Relaxed structures: Fm-3m Co2FeAl(110) on Fd-3m Si(110)

1 cell of Co2FeAl(110) on 1 of Si(110), with [1-10] along [1-10]; the film is strained by −3.8% and −3.8% in the plane and +4.2% along its normal. The learned potential PET-MAD placed the film on the substrate, for up to three pairs of terminations. DFT then relaxed up to 6 Å on each side of the interface, with the rest of the substrate held and the rest of the film rigid, and the same atoms of each slab alone.

The strained slab of Fm-3m Co2FeAl(110) alone (6 Al, 12 Co and 6 Fe atoms), relaxed in r2SCAN+rVV10:
24
Lattice="3.8403 0 0 0 5.431 0 0 0 24" pbc="T T F"
Al 2.292 0.21 6.801
Co 0.371 1.573 6.945
Co 0.372 4.278 6.945
Fe 2.292 2.926 6.989
Co 2.292 1.555 8.947
Co 2.292 4.296 8.947
Fe 0.371 0.21 8.951
Al 0.371 2.926 8.988
Al 2.292 0.21 11.008
Co 0.372 1.568 10.999
Fe 2.292 2.925 11.002
Co 0.372 4.283 10.999
Fe 0.372 0.21 13.039
Co 2.292 1.568 13.039
Al 0.372 2.925 13.039
Co 2.292 4.283 13.039
Al 2.292 0.21 15.117
Co 0.372 1.568 15.117
Fe 2.292 2.925 15.117
Co 0.372 4.283 15.117
Fe 0.372 0.21 17.195
Co 2.292 1.568 17.195
Al 0.372 2.925 17.195
Co 2.292 4.283 17.195
